Relaxed surfaces of Y5Si3 (P63/mcm)

Miller indices refer to the conventional cell with roughly a = 8.5 Å, c = 6.4 Å. A slab's termination, or an adsorbate's site, needn't be the most stable one. Unless it was free, the lattice is the bulk crystal's, which may come from another functional.

A (0001) slab with Y2 beyond the crystal's formula (9 Si and 17 Y atoms), relaxed in r2SCAN:
26
Lattice="8.4546 0 0 -4.2273 7.3219 0 0 0 24.8989" pbc="T T F"
Y 4.227 2.441 7.682
Y 0 4.881 7.682
Si 5.095 0 9.101
Si 1.68 2.91 9.101
Si -2.547 4.412 9.101
Y 2.142 0 9.482
Y -1.071 1.855 9.482
Y 3.156 5.467 9.482
Y 4.227 2.441 10.826
Y 0 4.881 10.826
Si 3.298 0 12.449
Y 6.346 0 12.449
Y 1.054 1.826 12.449
Si -1.649 2.856 12.449
Si 2.578 4.466 12.449
Y -3.173 5.496 12.449
Y 4.227 2.441 14.073
Y 0 4.881 14.073
Y 2.142 0 15.417
Y -1.071 1.855 15.417
Y 3.156 5.467 15.417
Si 5.095 0 15.798
Si 1.68 2.91 15.798
Si -2.547 4.412 15.798
Y 4.227 2.441 17.217
Y 0 4.881 17.217

A (0001) slab with Y2 beyond the crystal's formula (24 Si and 42 Y atoms), relaxed in r2SCAN:
66
Lattice="8.4546 0 0 0 14.6437 0 0 0 28.0986" pbc="T T F"
Y 4.366 2.367 7.738
Y 8.239 9.796 7.728
Y 4.317 12.161 7.683
Si 2.468 10.253 8.977
Si 3.359 14.616 9.074
Si 2.735 4.389 9.197
Si 6.736 2.784 9.306
Si 7.537 7.473 9.316
Si 6.749 11.737 9.263
Y 1.083 1.866 9.423
Y 5.388 5.46 9.431
Y 2.074 7.32 9.418
Y 5.226 9.193 9.519
Y 1.04 12.824 9.49
Y 6.318 14.59 9.528
Y 0.048 4.878 10.653
Y 4.189 2.349 10.879
Y 0.079 9.846 10.886
Y 4.128 12.203 10.858
Y 7.409 1.824 12.445
Si 1.647 2.883 12.383
Si 5.913 4.464 12.38
Y 3.197 5.518 12.395
Si 0.913 7.325 12.373
Y 6.332 7.33 12.428
Si 5.866 10.194 12.438
Si 1.653 11.774 12.522
Y 7.403 12.82 12.542
Si 5.142 14.619 12.473
Y 2.065 0.001 12.565
Y 3.185 9.098 12.63
Y 4.222 2.472 14.035
Y 0.041 4.916 13.969
Y 8.414 9.728 14.129
Y 4.233 12.172 14.064
Y 6.39 -0.001 15.534
Y 5.269 5.546 15.468
Si 3.313 0.025 15.625
Y 1.052 1.824 15.556
Si 6.802 2.87 15.577
Si 2.589 4.45 15.661
Y 2.122 7.314 15.671
Si 7.541 7.318 15.726
Y 5.257 9.126 15.703
Si 2.541 10.18 15.719
Si 6.808 11.761 15.715
Y 1.045 12.82 15.654
Y 4.326 2.441 17.241
Y 8.375 4.797 17.212
Y 4.265 12.295 17.219
Y 8.407 9.766 17.445
Y 2.136 0.053 18.571
Y 7.414 1.82 18.608
Y 3.229 5.45 18.579
Y 6.38 7.323 18.681
Y 3.066 9.183 18.668
Y 7.372 12.777 18.675
Si 1.705 2.906 18.835
Si 0.918 7.171 18.783
Si 1.718 11.86 18.792
Si 5.719 10.255 18.902
Si 5.095 0.028 19.025
Si 5.987 4.39 19.122
Y 4.138 2.483 20.415
Y 0.216 4.848 20.371
Y 4.089 12.277 20.361

A (0001) slab with Si2Y10 beyond the crystal's formula (20 Si and 40 Y atoms), relaxed in r2SCAN:
60
Lattice="8.4546 0 0 0 14.6437 0 0 0 28.0986" pbc="T T F"
Y 5.284 5.651 7.93
Y 5.284 8.992 7.93
Y 2.1 7.322 7.985
Si 7.601 7.322 7.988
Y 0.132 4.778 9.144
Y 0.132 9.866 9.144
Y 4.017 2.48 9.209
Y 4.017 12.164 9.209
Si 5.926 4.366 10.575
Si 5.926 10.277 10.575
Si 5.075 0 10.658
Si 0.896 7.322 10.77
Si 1.65 2.86 10.936
Y 6.348 7.322 10.871
Si 1.65 11.784 10.936
Y 3.207 5.531 10.953
Y 3.207 9.113 10.953
Y 2.157 0 11.129
Y 7.366 1.842 11.057
Y 7.366 12.801 11.057
Y 4.272 2.472 12.422
Y 8.433 4.928 12.424
Y 8.433 9.716 12.424
Y 4.272 12.172 12.422
Si 3.304 0 14.049
Y 6.341 0 14.049
Y 1.05 1.843 14.049
Si 6.8 2.882 14.049
Si 2.58 4.454 14.049
Y 5.28 5.542 14.049
Y 2.175 7.322 14.049
Si 7.563 7.322 14.049
Y 5.28 9.102 14.049
Si 2.58 10.19 14.049
Si 6.8 11.762 14.049
Y 1.05 12.801 14.049
Y 4.272 2.472 15.676
Y 8.433 4.928 15.674
Y 8.433 9.716 15.674
Y 4.272 12.172 15.676
Y 2.157 0 16.97
Y 7.366 1.842 17.041
Y 7.366 12.801 17.041
Y 3.207 5.531 17.146
Y 3.207 9.113 17.146
Si 1.65 2.86 17.163
Y 6.348 7.322 17.228
Si 1.65 11.784 17.163
Si 0.896 7.322 17.329
Si 5.075 0 17.44
Si 5.926 4.366 17.524
Si 5.926 10.277 17.524
Y 4.017 2.48 18.889
Y 4.017 12.164 18.889
Y 0.132 4.778 18.955
Y 0.132 9.866 18.955
Y 2.1 7.322 20.113
Si 7.601 7.322 20.11
Y 5.284 5.651 20.169
Y 5.284 8.992 20.169

A (0001) slab (24 Si and 40 Y atoms), relaxed in r2SCAN:
64
Lattice="8.4546 0 0 0 14.6437 0 0 0 28.0986" pbc="T T F"
Y 8.322 9.787 7.723
Y 4.095 12.179 7.723
Si 2.449 10.234 9.096
Si 6.676 11.732 9.096
Si 7.503 7.484 9.279
Si 3.276 14.481 9.279
Y 1.155 1.925 9.356
Si 6.893 2.758 9.445
Si 2.666 4.564 9.445
Y 5.382 5.397 9.356
Y 2.051 7.352 9.498
Y 5.205 9.173 9.522
Y 0.977 12.792 9.522
Y 6.278 14.614 9.498
Y 4.253 2.41 10.661
Y 0.026 4.912 10.661
Y 8.428 9.864 10.909
Y 4.201 12.102 10.909
Y 2.09 0 12.436
Y 7.438 1.811 12.396
Si 1.696 2.877 12.372
Si 5.923 4.445 12.372
Y 3.211 5.511 12.396
Si 0.906 7.348 12.411
Y 6.318 7.322 12.436
Si 5.133 14.618 12.411
Si 5.859 10.195 12.524
Si 1.631 11.77 12.524
Y 3.17 9.111 12.632
Y 7.398 12.855 12.632
Y 4.264 2.406 13.972
Y 0.036 4.916 13.972
Y 8.418 9.728 14.126
Y 4.191 12.238 14.126
Y 1.057 1.789 15.466
Y 5.284 5.533 15.466
Si 6.823 2.874 15.575
Si 2.596 4.448 15.575
Si 3.321 0.026 15.688
Y 6.364 0 15.663
Y 2.137 7.322 15.663
Si 7.548 7.296 15.688
Y 5.244 9.132 15.702
Si 2.531 10.199 15.726
Si 6.758 11.766 15.726
Y 1.016 12.833 15.702
Y 4.253 2.542 17.19
Y 0.026 4.78 17.19
Y 8.429 9.731 17.438
Y 4.201 12.234 17.438
Y 2.177 0.03 18.601
Y 7.477 1.851 18.576
Y 3.25 5.471 18.576
Y 6.404 7.292 18.601
Y 3.073 9.247 18.742
Si 5.789 10.08 18.654
Si 1.562 11.886 18.654
Y 7.3 12.719 18.742
Si 5.179 0.162 18.82
Si 0.952 7.16 18.82
Si 1.779 2.912 19.003
Si 6.006 4.41 19.003
Y 4.36 2.465 20.375
Y 0.133 4.857 20.375

A (0001) slab with Y6 beyond the crystal's formula (18 Si and 36 Y atoms), relaxed in r2SCAN:
54
Lattice="8.4546 0 0 0 14.6437 0 0 0 28.0986" pbc="T T F"
Y 5.013 8.511 8.362
Y 4.213 2.485 9.245
Y 8.408 5.193 9.231
Y 0.156 9.529 9.201
Y 4.04 12.083 9.197
Si 5.956 10.242 10.49
Si 5.078 0.01 10.632
Si 1.688 3 10.628
Si 5.953 4.381 10.677
Si 1.639 11.78 10.832
Y 3.259 5.648 10.897
Y 7.402 1.868 11.034
Si 0.891 7.334 10.968
Y 7.366 12.789 11.037
Y 2.135 0.05 11.072
Y 6.344 7.319 11.09
Y 3.2 9.156 11.061
Y 4.237 2.501 12.407
Y 0.032 4.851 12.424
Y 8.435 9.805 12.438
Y 4.25 12.221 12.416
Si 3.301 0.034 14.049
Y 6.347 0.021 14.049
Y 1.05 1.848 14.049
Si 6.799 2.877 14.049
Si 2.598 4.466 14.049
Y 5.282 5.544 14.049
Y 2.16 7.333 14.049
Si 7.568 7.325 14.049
Y 5.294 9.142 14.049
Si 2.593 10.215 14.049
Si 6.791 11.806 14.049
Y 1.054 12.834 14.049
Y 4.237 2.501 15.691
Y 0.032 4.851 15.675
Y 8.435 9.805 15.661
Y 4.25 12.221 15.683
Y 2.135 0.05 17.027
Y 6.344 7.319 17.009
Y 3.2 9.156 17.037
Y 7.402 1.868 17.065
Si 0.891 7.334 17.131
Y 7.366 12.789 17.061
Y 3.259 5.648 17.202
Si 1.639 11.78 17.266
Si 5.953 4.381 17.421
Si 5.078 0.01 17.466
Si 1.688 3 17.471
Si 5.956 10.242 17.608
Y 4.213 2.485 18.854
Y 8.408 5.193 18.868
Y 0.156 9.529 18.897
Y 4.04 12.083 18.901
Y 5.013 8.511 19.736

A (0001) slab with SiY5 beyond the crystal's formula (22 Si and 40 Y atoms), relaxed in r2SCAN:
62
Lattice="8.4546 0 0 0 14.6437 0 0 0 28.0986" pbc="T T F"
Y 8.397 9.772 7.742
Y 4.01 12.165 7.735
Si 6.638 11.693 9.026
Si 2.447 10.218 9.198
Si 7.571 7.441 9.327
Si 3.254 14.497 9.315
Y 1.044 1.758 9.448
Si 6.863 2.8 9.442
Y 5.419 5.469 9.4
Y 5.186 9.087 9.454
Y 0.952 12.768 9.52
Y 6.257 14.606 9.481
Y 2.107 7.366 9.554
Y 4.229 2.404 10.696
Y 0.046 4.884 10.707
Y 8.379 9.877 10.915
Y 4.246 12.092 10.902
Si 1.688 2.878 12.333
Si 5.919 4.437 12.322
Y 7.415 1.807 12.411
Si 0.909 7.337 12.386
Y 6.325 7.32 12.427
Y 2.093 14.631 12.434
Si 5.122 14.621 12.39
Y 3.218 5.521 12.502
Si 1.626 11.765 12.514
Y 3.169 9.117 12.591
Si 5.862 10.193 12.572
Y 7.392 12.856 12.666
Y 4.282 2.409 13.967
Y 8.452 4.935 13.966
Y 0.003 9.709 14.133
Y 4.173 12.234 14.131
Y 1.063 1.788 15.432
Si 2.592 4.451 15.527
Y 5.285 5.527 15.508
Si 6.828 2.879 15.585
Y 5.237 9.123 15.597
Si 3.333 0.023 15.708
Y 6.362 0.013 15.665
Y 2.13 7.323 15.672
Si 7.545 7.307 15.713
Y 1.04 12.837 15.688
Si 2.536 10.206 15.777
Si 6.766 11.766 15.766
Y 4.208 2.551 17.197
Y 0.075 4.767 17.184
Y 8.409 9.76 17.391
Y 4.225 12.24 17.403
Y 6.348 7.278 18.545
Y 2.198 0.038 18.618
Y 7.502 1.876 18.579
Y 3.269 5.557 18.645
Y 3.036 9.175 18.698
Si 1.592 11.844 18.656
Y 7.41 12.885 18.651
Si 5.2 0.147 18.784
Si 0.884 7.203 18.771
Si 6.007 4.426 18.901
Si 1.817 2.95 19.072
Y 4.444 2.478 20.363
Y 0.058 4.872 20.357

A (0001) slab with Si3Y3 beyond the crystal's formula (24 Si and 38 Y atoms), relaxed in r2SCAN:
62
Lattice="8.4546 0 0 0 14.6437 0 0 0 28.0986" pbc="T T F"
Y 4.206 12.189 7.795
Si 2.659 10.25 9.237
Si 3.261 14.491 9.248
Si 6.666 11.842 9.257
Y 1.13 1.928 9.373
Y 5.375 5.383 9.395
Y 2.009 7.339 9.395
Y 6.274 0.027 9.503
Si 6.882 2.77 9.481
Si 2.644 4.56 9.457
Si 7.464 7.337 9.5
Y 5.32 9.158 9.522
Y 1.002 12.75 9.482
Y 4.229 2.418 10.693
Y 0.029 4.882 10.727
Y 8.443 9.791 10.729
Y 4.201 12.191 10.97
Y 7.437 1.817 12.442
Si 1.692 2.876 12.407
Si 5.906 4.434 12.418
Y 3.197 5.528 12.415
Si 0.896 7.343 12.415
Y 2.072 0 12.484
Si 5.133 0.002 12.469
Y 6.319 7.308 12.466
Y 3.169 9.114 12.525
Si 5.884 10.189 12.476
Si 1.624 11.756 12.467
Y 7.395 12.834 12.534
Y 4.242 2.455 13.978
Y 0.021 4.899 14.046
Y 8.434 9.745 14.053
Y 4.213 12.188 14.12
Y 6.382 0 15.615
Y 1.06 1.809 15.565
Si 6.831 2.887 15.631
Si 2.571 4.454 15.623
Y 5.286 5.53 15.574
Y 2.135 7.336 15.632
Si 3.321 14.641 15.63
Si 7.559 7.3 15.683
Y 5.258 9.115 15.683
Si 2.548 10.21 15.68
Si 6.763 11.767 15.692
Y 1.018 12.827 15.656
Y 4.253 2.453 17.128
Y 0.011 4.852 17.37
Y 8.426 9.762 17.372
Y 4.225 12.225 17.406
Y 7.453 1.894 18.617
Y 3.135 5.486 18.576
Si 0.991 7.307 18.599
Si 5.81 10.084 18.642
Si 1.573 11.874 18.617
Y 2.18 14.617 18.596
Y 6.446 7.304 18.704
Y 3.08 9.261 18.703
Y 7.325 12.715 18.725
Si 1.789 2.802 18.842
Si 5.194 0.152 18.851
Si 5.796 4.393 18.861
Y 4.248 2.455 20.304

A (0001) slab with Si3Y3 beyond the crystal's formula (12 Si and 18 Y atoms), relaxed in r2SCAN:
30
Lattice="8.4546 0 0 -4.2273 7.3219 0 0 0 24.8989" pbc="T T F"
Y 6.204 0 7.776
Y 1.125 1.949 7.776
Y -3.102 5.373 7.776
Si 3.189 0 7.882
Si -1.595 2.762 7.882
Si 2.633 4.56 7.882
Y 4.227 2.441 9.113
Y 0 4.881 9.113
Y 2.089 0 10.84
Y -1.045 1.809 10.84
Y 3.183 5.512 10.84
Si 5.115 0 10.855
Si 1.67 2.892 10.855
Si -2.557 4.43 10.855
Y 4.227 2.441 12.449
Y 0 4.881 12.449
Si 3.34 0 14.044
Si -1.67 2.892 14.044
Si 2.557 4.43 14.044
Y 6.365 0 14.059
Y 1.045 1.809 14.059
Y -3.183 5.512 14.059
Y 4.227 2.441 15.786
Y 0 4.881 15.786
Si 5.265 0 17.017
Si 1.595 2.762 17.017
Si -2.633 4.56 17.017
Y 2.25 0 17.123
Y -1.125 1.949 17.123
Y 3.102 5.373 17.123

A (0001) slab with SiY3 beyond the crystal's formula (22 Si and 38 Y atoms), relaxed in r2SCAN:
60
Lattice="8.4546 0 0 0 14.6437 0 0 0 28.0986" pbc="T T F"
Y 4.235 12.146 7.816
Si 3.278 14.484 9.214
Si 2.689 10.235 9.322
Si 6.683 11.798 9.297
Y 1.115 1.92 9.398
Y 5.281 5.384 9.437
Y 2.317 7.339 9.448
Y 6.297 0.033 9.473
Si 6.873 2.825 9.477
Si 2.603 4.53 9.507
Y 1.02 12.736 9.489
Y 5.351 9.129 9.555
Y 4.233 2.364 10.71
Y 0.003 4.952 10.733
Y 0.026 9.771 10.774
Y 4.205 12.226 10.976
Y 7.434 1.828 12.439
Si 1.68 2.895 12.366
Si 5.914 4.441 12.391
Y 3.198 5.517 12.438
Si 0.896 7.344 12.395
Y 2.068 0.004 12.51
Si 5.142 0.007 12.488
Y 3.179 9.129 12.506
Si 5.906 10.179 12.452
Si 1.631 11.755 12.45
Y 7.402 12.827 12.506
Y 6.306 7.31 12.577
Y 4.234 2.475 13.98
Y 0.017 4.86 14.042
Y 8.438 9.784 14.056
Y 4.221 12.168 14.119
Y 2.149 7.334 15.521
Y 1.053 1.817 15.592
Si 6.824 2.889 15.648
Si 2.549 4.465 15.646
Y 5.275 5.515 15.593
Si 3.312 14.636 15.611
Y 6.386 14.64 15.588
Si 7.559 7.299 15.704
Y 5.256 9.126 15.66
Si 2.541 10.203 15.708
Si 6.774 11.749 15.733
Y 1.021 12.816 15.66
Y 4.25 2.418 17.122
Y 8.428 4.873 17.325
Y 8.452 9.692 17.365
Y 4.221 12.28 17.388
Y 3.104 5.515 18.544
Y 7.434 1.908 18.61
Si 5.851 10.114 18.592
Si 1.582 11.818 18.622
Y 2.157 14.61 18.626
Y 6.138 7.304 18.651
Y 3.173 9.26 18.662
Y 7.339 12.723 18.701
Si 1.771 2.845 18.801
Si 5.766 4.409 18.777
Si 5.177 0.16 18.884
Y 4.219 2.497 20.283

A (0001) slab with Si2Y8 beyond the crystal's formula (20 Si and 38 Y atoms), relaxed in r2SCAN:
58
Lattice="8.4546 0 0 0 14.6437 0 0 0 28.0986" pbc="T T F"
Si 5.478 0 7.878
Y 7.621 1.726 8.071
Y 7.621 12.918 8.071
Y 3.977 2.149 9.089
Y 3.977 12.495 9.089
Y 0.198 4.944 9.216
Y 0.198 9.699 9.216
Si 6.716 2.975 10.519
Si 6.716 11.668 10.519
Si 7.573 7.322 10.73
Y 6.324 0 10.872
Si 2.556 4.415 10.855
Si 2.556 10.228 10.855
Si 3.317 0 11.002
Y 0.996 1.777 10.994
Y 5.268 5.47 11.018
Y 5.268 9.173 11.018
Y 0.996 12.867 10.994
Y 2.079 7.322 11.115
Y 4.237 2.453 12.417
Y 8.385 4.844 12.422
Y 8.385 9.799 12.422
Y 4.237 12.191 12.417
Y 2.063 0 14.049
Si 5.09 0 14.049
Y 7.381 1.762 14.049
Si 1.614 2.872 14.049
Si 5.863 4.448 14.049
Y 3.158 5.481 14.049
Si 0.905 7.322 14.049
Y 6.316 7.322 14.049
Y 3.158 9.163 14.049
Si 5.863 10.196 14.049
Si 1.614 11.772 14.049
Y 7.381 12.882 14.049
Y 4.237 2.453 15.681
Y 8.385 4.844 15.676
Y 8.385 9.799 15.676
Y 4.237 12.191 15.681
Y 2.079 7.322 16.984
Si 3.317 0 17.096
Y 0.996 1.777 17.105
Y 5.268 5.47 17.081
Y 5.268 9.173 17.081
Y 0.996 12.867 17.105
Y 6.324 0 17.227
Si 2.556 4.415 17.244
Si 2.556 10.228 17.244
Si 7.573 7.322 17.369
Si 6.716 2.975 17.579
Si 6.716 11.668 17.579
Y 0.198 4.944 18.883
Y 0.198 9.699 18.883
Y 3.977 2.149 19.01
Y 3.977 12.495 19.01
Y 7.621 1.726 20.028
Y 7.621 12.918 20.028
Si 5.478 0 20.221

A (0001) slab with SiY beyond the crystal's formula (22 Si and 36 Y atoms), relaxed in r2SCAN:
58
Lattice="8.4546 0 0 0 14.6437 0 0 0 24.8989" pbc="T T F"
Y 6.183 0.008 7.8
Y 5.347 9.219 7.779
Y 1.117 12.689 7.8
Si 3.184 0.033 7.886
Y 0.995 1.774 7.941
Si 6.822 2.82 7.894
Y 5.387 5.421 7.864
Y 2.022 7.346 7.878
Si 7.477 7.278 7.9
Si 2.626 10.061 7.893
Si 6.847 11.877 7.878
Y 8.441 9.777 9.139
Y 4.231 12.194 9.127
Y 4.189 2.444 9.165
Y 0.024 4.856 9.181
Si 5.104 0.008 10.835
Si 1.664 2.893 10.812
Si 5.896 4.428 10.829
Si 0.897 7.306 10.835
Y 3.188 9.126 10.847
Si 1.665 11.751 10.842
Y 7.409 12.85 10.828
Y 7.393 1.802 10.885
Y 6.317 7.317 10.854
Si 5.896 10.204 10.862
Y 2.081 14.633 10.878
Y 3.201 5.531 10.954
Y 0.014 9.751 12.445
Y 4.223 12.202 12.446
Y 4.232 2.442 12.453
Y 8.44 4.893 12.454
Y 5.253 9.113 13.945
Y 6.374 0.011 14.021
Si 2.558 4.44 14.037
Y 2.138 7.326 14.045
Y 1.062 12.842 14.014
Y 1.045 1.793 14.071
Si 6.79 2.893 14.057
Y 5.266 5.518 14.052
Si 7.558 7.337 14.064
Si 2.558 10.216 14.07
Si 6.791 11.751 14.087
Si 3.351 14.636 14.064
Y 8.431 9.788 15.718
Y 4.265 12.2 15.734
Y 4.224 2.449 15.771
Y 0.013 4.866 15.76
Si 1.608 2.767 17.021
Si 5.828 4.583 17.006
Y 6.433 7.297 17.021
Si 0.978 7.366 16.999
Y 3.067 9.223 17.035
Si 1.632 11.824 17.005
Y 7.46 12.869 16.958
Si 5.27 14.61 17.013
Y 7.338 1.955 17.099
Y 3.108 5.425 17.12
Y 2.271 14.636 17.098

A (0001) slab with H added as an adsorbate (1 H, 12 Si and 20 Y atoms), relaxed in RPBE with the first 22 atoms held:
33
Lattice="8.512 0 0 -4.256 7.3716 0 0 0 26.578" pbc="T T F"
Y 6.259 0 6.561
Y 1.127 1.951 6.561
Y -3.129 5.42 6.561
Si 3.216 0 6.658
Si -1.608 2.785 6.658
Si 2.648 4.586 6.658
Y 4.256 2.457 7.897
Y 0 4.914 7.897
Y 2.076 0 9.622
Si 5.157 0 9.622
Y -1.038 1.798 9.622
Si 1.678 2.906 9.622
Si -2.578 4.466 9.622
Y 3.218 5.574 9.622
Y 4.256 2.457 11.233
Y 0 4.914 11.233
Si 3.355 0 12.845
Y 6.436 0 12.845
Y 1.038 1.798 12.845
Si -1.678 2.906 12.845
Si 2.578 4.466 12.845
Y -3.218 5.574 12.845
Y 4.256 2.457 14.495
Y 0 4.914 14.495
Y 2.041 0 15.931
Y -1.021 1.768 15.931
Y 3.235 5.604 15.931
Si 5.068 0 16.262
Si 1.722 2.982 16.262
Si -2.534 4.389 16.262
H 0 0 16.801
Y 4.256 2.457 17.678
Y 0 4.914 17.678

A (0001) slab with H added as an adsorbate (1 H, 12 Si and 20 Y atoms), relaxed in RPBE with the first 18 atoms held:
33
Lattice="8.512 0 0 -4.256 7.3716 0 0 0 26.578" pbc="T T F"
Y 4.256 2.457 6.416
Y 0 4.914 6.416
Si 5.128 0 7.847
Si 1.692 2.931 7.847
Si -2.564 4.441 7.847
Y 2.149 0 8.211
Y -1.075 1.861 8.211
Y 3.181 5.51 8.211
Y 4.256 2.457 9.622
Y 0 4.914 9.622
Si 3.355 0 11.233
Y 6.436 0 11.233
Y 1.038 1.798 11.233
Si -1.678 2.906 11.233
Si 2.578 4.466 11.233
Y -3.218 5.574 11.233
Y 4.256 2.457 12.845
Y 0 4.914 12.845
Y 2.106 0 14.428
Y -1.053 1.823 14.43
Y 3.203 5.548 14.428
Si 1.686 2.917 14.472
Si -2.57 4.452 14.47
Si 0.887 7.37 14.472
Y 4.25 2.456 16.214
Y 0.004 4.919 16.214
Si 3.293 0.001 17.384
Si -1.652 2.861 17.381
Si 2.609 4.52 17.384
Y 6.41 0.004 17.547
Y 1.048 1.822 17.547
Y -3.206 5.554 17.54
H -4.253 7.366 18.452

A (0001) slab with OH added as an adsorbate (1 H, 1 O, 12 Si and 20 Y atoms), relaxed in RPBE with the first 22 atoms held:
34
Lattice="8.512 0 0 -4.256 7.3716 0 0 0 26.578" pbc="T T F"
Y 6.259 0 6.561
Y 1.127 1.951 6.561
Y -3.129 5.42 6.561
Si 3.216 0 6.658
Si -1.608 2.785 6.658
Si 2.648 4.586 6.658
Y 4.256 2.457 7.897
Y 0 4.914 7.897
Y 2.076 0 9.622
Si 5.157 0 9.622
Y -1.038 1.798 9.622
Si 1.678 2.906 9.622
Si -2.578 4.466 9.622
Y 3.218 5.574 9.622
Y 4.256 2.457 11.233
Y 0 4.914 11.233
Si 3.355 0 12.845
Y 6.436 0 12.845
Y 1.038 1.798 12.845
Si -1.678 2.906 12.845
Si 2.578 4.466 12.845
Y -3.218 5.574 12.845
Y 4.256 2.457 14.486
Y 0 4.915 14.486
Y 2.054 0.001 15.956
Y -1.027 1.779 15.956
Y 3.229 5.593 15.957
Si 5.027 0.001 16.257
Si 1.742 3.018 16.257
Si -2.514 4.355 16.256
O 0 0 17.071
Y 4.256 2.459 17.693
Y 0 4.916 17.693
H 0.001 0.003 18.042

A (0001) slab with OH added as an adsorbate (1 H, 1 O, 12 Si and 20 Y atoms), relaxed in RPBE with the first 22 atoms held:
34
Lattice="8.512 0 0 -4.256 7.3716 0 0 0 26.578" pbc="T T F"
Y 6.259 0 6.561
Y 1.127 1.951 6.561
Y -3.129 5.42 6.561
Si 3.216 0 6.658
Si -1.608 2.785 6.658
Si 2.648 4.586 6.658
Y 4.256 2.457 7.897
Y 0 4.914 7.897
Y 2.076 0 9.622
Si 5.157 0 9.622
Y -1.038 1.798 9.622
Si 1.678 2.906 9.622
Si -2.578 4.466 9.622
Y 3.218 5.574 9.622
Y 4.256 2.457 11.233
Y 0 4.914 11.233
Si 3.355 0 12.845
Y 6.436 0 12.845
Y 1.038 1.798 12.845
Si -1.678 2.906 12.845
Si 2.578 4.466 12.845
Y -3.218 5.574 12.845
Y 4.256 2.457 14.495
Y 0 4.914 14.463
Y 2.147 0.006 15.85
Y 7.434 1.856 15.85
Y 3.188 5.509 15.85
Si 1.673 2.927 16.245
Si -2.557 4.459 16.245
Si 0.884 7.357 16.245
Y 0 4.914 17.649
Y 4.256 2.457 17.882
O 4.256 2.457 19.922
H 4.256 2.457 20.884

A (10-12) slab with H added as an adsorbate (1 H, 18 Si and 30 Y atoms), relaxed in RPBE with the first 28 atoms held:
49
Lattice="8.512 0 0 0 16.0902 0 0 0 23.5327" pbc="T T F"
Si 1.435 5.831 6.64
Si 2.821 13.876 6.64
Y 4.107 0.299 7.02
Y 0.149 8.344 7.02
Y 7.338 4.994 7.081
Y 5.43 13.039 7.081
Si 5.124 3.194 7.67
Si 7.644 11.239 7.67
Y 2.136 3.353 7.833
Y 4.066 6.178 7.811
Y 2.12 11.398 7.833
Y 0.19 14.223 7.811
Y 7.407 1.621 8.504
Y 5.361 9.666 8.504
Si 1.669 0.636 8.764
Si 2.587 8.681 8.764
Si 6.774 7.147 9.14
Si 5.994 15.192 9.14
Y 0.996 6.181 9.736
Y 3.26 14.226 9.736
Y 4.259 1.582 10.091
Y 8.509 9.627 10.091
Si 3.271 4.517 10.516
Y 6.273 4.517 10.516
Si 0.985 12.562 10.516
Y 6.495 12.562 10.516
Y 4.259 7.452 10.942
Y 8.509 15.497 10.942
Y 0.985 2.86 11.289
Y 3.253 10.906 11.294
Si 6.762 1.886 11.916
Si 5.998 9.947 11.931
Si 2.561 0.408 12.237
Si 1.668 8.415 12.28
Y 7.409 7.419 12.51
Y 5.328 15.425 12.622
Y 4.061 2.874 13.216
Y 2.124 5.691 13.189
Y 0.172 10.962 13.194
Y 2.256 13.775 13.257
Si 5.123 5.844 13.359
Si 7.716 13.899 13.366
Y 5.337 12.238 13.944
Y 0.165 0.694 14.015
Y 7.341 4.054 13.953
Y 4.11 8.717 14.02
H 4.295 14.175 14.132
Si 2.786 11.166 14.328
Si 1.437 3.215 14.392

A (10-12) slab with H added as an adsorbate (1 H, 18 Si and 30 Y atoms), relaxed in RPBE with the first 28 atoms held:
49
Lattice="8.512 0 0 0 16.0902 0 0 0 23.5327" pbc="T T F"
Si 1.435 5.831 6.64
Si 2.821 13.876 6.64
Y 4.107 0.299 7.02
Y 0.149 8.344 7.02
Y 7.338 4.994 7.081
Y 5.43 13.039 7.081
Si 5.124 3.194 7.67
Si 7.644 11.239 7.67
Y 2.136 3.353 7.833
Y 4.066 6.178 7.811
Y 2.12 11.398 7.833
Y 0.19 14.223 7.811
Y 7.407 1.621 8.504
Y 5.361 9.666 8.504
Si 1.669 0.636 8.764
Si 2.587 8.681 8.764
Si 6.774 7.147 9.14
Si 5.994 15.192 9.14
Y 0.996 6.181 9.736
Y 3.26 14.226 9.736
Y 4.259 1.582 10.091
Y 8.509 9.627 10.091
Si 3.271 4.517 10.516
Y 6.273 4.517 10.516
Si 0.985 12.562 10.516
Y 6.495 12.562 10.516
Y 4.259 7.452 10.942
Y 8.509 15.497 10.942
Y 1.012 2.865 11.317
Y 3.263 10.902 11.297
Si 6.798 1.864 11.828
Si 5.995 9.929 11.899
Si 2.607 0.334 12.276
Si 1.673 8.399 12.273
Y 7.412 7.41 12.518
Y 5.364 15.415 12.464
Y 2.147 5.681 13.2
Y 0.187 10.898 13.225
Y 2.121 13.715 13.21
Si 5.122 5.863 13.327
Y 4.111 2.81 13.367
Si 7.646 13.884 13.359
Y 0.189 0.683 13.986
Y 7.263 3.999 14.002
Y 4.115 8.728 14.011
Y 5.429 12.085 13.956
Si 1.415 3.214 14.386
Si 2.822 11.241 14.39
H 5.743 2.684 14.836

A (10-12) slab with OH added as an adsorbate (1 H, 1 O, 18 Si and 30 Y atoms), relaxed in RPBE with the first 28 atoms held:
50
Lattice="8.512 0 0 0 16.0902 0 0 0 23.5327" pbc="T T F"
Si 1.435 5.831 6.64
Si 2.821 13.876 6.64
Y 4.107 0.299 7.02
Y 0.149 8.344 7.02
Y 7.338 4.994 7.081
Y 5.43 13.039 7.081
Si 5.124 3.194 7.67
Si 7.644 11.239 7.67
Y 2.136 3.353 7.833
Y 4.066 6.178 7.811
Y 2.12 11.398 7.833
Y 0.19 14.223 7.811
Y 7.407 1.621 8.504
Y 5.361 9.666 8.504
Si 1.669 0.636 8.764
Si 2.587 8.681 8.764
Si 6.774 7.147 9.14
Si 5.994 15.192 9.14
Y 0.996 6.181 9.736
Y 3.26 14.226 9.736
Y 4.259 1.582 10.091
Y 8.509 9.627 10.091
Si 3.271 4.517 10.516
Y 6.273 4.517 10.516
Si 0.985 12.562 10.516
Y 6.495 12.562 10.516
Y 4.259 7.452 10.942
Y 8.509 15.497 10.942
Y 0.982 2.863 11.285
Y 3.256 10.905 11.295
Si 6.766 1.887 11.901
Si 5.999 9.945 11.92
Si 2.548 0.417 12.219
Si 1.674 8.42 12.287
Y 7.418 7.418 12.509
Y 5.344 15.452 12.68
Y 4.056 2.879 13.212
Y 2.127 5.694 13.185
Y 0.156 10.951 13.197
Y 2.258 13.771 13.281
Si 5.129 5.839 13.353
Si 7.745 13.889 13.36
Y 0.171 0.699 14.007
Y 7.336 4.043 13.958
Y 4.153 8.694 14.023
Y 5.331 12.216 13.986
Si 2.768 11.099 14.296
Si 1.439 3.217 14.4
O 4.293 14.266 14.411
H 4.297 14.706 15.279
